Relaxed crystal structures

Ba3In (P63/m), relaxed in r2SCAN:
{"group": "P6_3/m", "cell": {"a": 8.659, "c": 5.972}, "sites": [["Ba", "6h", 0.3666, 0.0903, 0.25], ["In", "2c", "1/3", "2/3", 0.25]]}

Sr3In (P63/m), relaxed in r2SCAN:
{"group": "P6_3/m", "cell": {"a": 8.387, "c": 5.668}, "sites": [["Sr", "6h", 0.3709, 0.0897, 0.25], ["In", "2c", "1/3", "2/3", 0.25]]}

Ca3In (P63/m), relaxed in r2SCAN:
{"group": "P6_3/m", "cell": {"a": 7.676, "c": 5.398}, "sites": [["Ca", "6h", 0.3646, 0.1006, 0.25], ["In", "2c", "1/3", "2/3", 0.25]]}

Ra3Ga (P63/m), relaxed in r2SCAN:
{"group": "P6_3/m", "cell": {"a": 8.838, "c": 5.94}, "sites": [["Ra", "6h", 0.3703, 0.0773, 0.25], ["Ga", "2c", "1/3", "2/3", 0.25]]}

Sr3Ga (P63/m), relaxed in r2SCAN:
{"group": "P6_3/m", "cell": {"a": 8.226, "c": 5.486}, "sites": [["Sr", "6h", 0.3734, 0.0803, 0.25], ["Ga", "2c", "1/3", "2/3", 0.25]]}

Ba3In (P63/m), relaxed in PBEsol:
{"group": "P6_3/m", "cell": {"a": 8.319, "c": 5.898}, "sites": [["Ba", "6h", 0.3628, 0.0985, 0.25], ["In", "2c", "1/3", "2/3", 0.25]]}

Sr3In (P63/m), relaxed in PBEsol:
{"group": "P6_3/m", "cell": {"a": 8.211, "c": 5.611}, "sites": [["Sr", "6h", 0.3692, 0.0924, 0.25], ["In", "2c", "1/3", "2/3", 0.25]]}

Ba3In (P63/m), relaxed in revTPSS:
{"group": "P6_3/m", "cell": {"a": 8.448, "c": 5.956}, "sites": [["Ba", "6h", 0.3636, 0.0958, 0.25], ["In", "2c", "1/3", "2/3", 0.25]]}

Ca3Al (P63/m), relaxed in r2SCAN:
{"group": "P6_3/m", "cell": {"a": 7.647, "c": 5.294}, "sites": [["Ca", "6h", 0.3679, 0.0975, 0.25], ["Al", "2c", "1/3", "2/3", 0.25]]}
